Relaxed surfaces of InCsO2 (I-42d)

Miller indices refer to the conventional cell with roughly a = 6.3 Å, c = 8.6 Å. A slab's termination, or an adsorbate's site, needn't be the most stable one. Unless it was free, the lattice is the bulk crystal's, which may come from another functional.

A (110) slab (6 Cs, 6 In and 12 O atoms), relaxed in r2SCAN:
24
Lattice="6.1349 0 0 -0.4061 6.1215 0 0 0 28.6899" pbc="T T F"
Cs 5.883 3.003 8.325
O 4.753 6.112 8.289
In 3.414 0.218 9.097
O 2.241 1.818 9.451
O 2.379 4.971 10.466
In 2.812 3.05 11.017
Cs -0.247 6.054 11.035
O 4.763 2.557 11.462
O 1.703 2.706 12.714
In 5.855 2.947 13.189
Cs 3.1 0.019 13.272
O 5.269 4.79 13.881
O 5.472 1.729 14.809
Cs 2.897 3.08 15.418
In 5.652 6.008 15.501
O 1.5 5.767 15.976
O 4.56 5.618 17.228
Cs -0.044 2.994 17.655
In 2.609 6.11 17.673
O 2.582 1.91 18.223
O 2.038 4.879 19.239
In 3.211 3.279 19.593
O 4.956 3.051 20.401
Cs 5.68 6.064 20.364
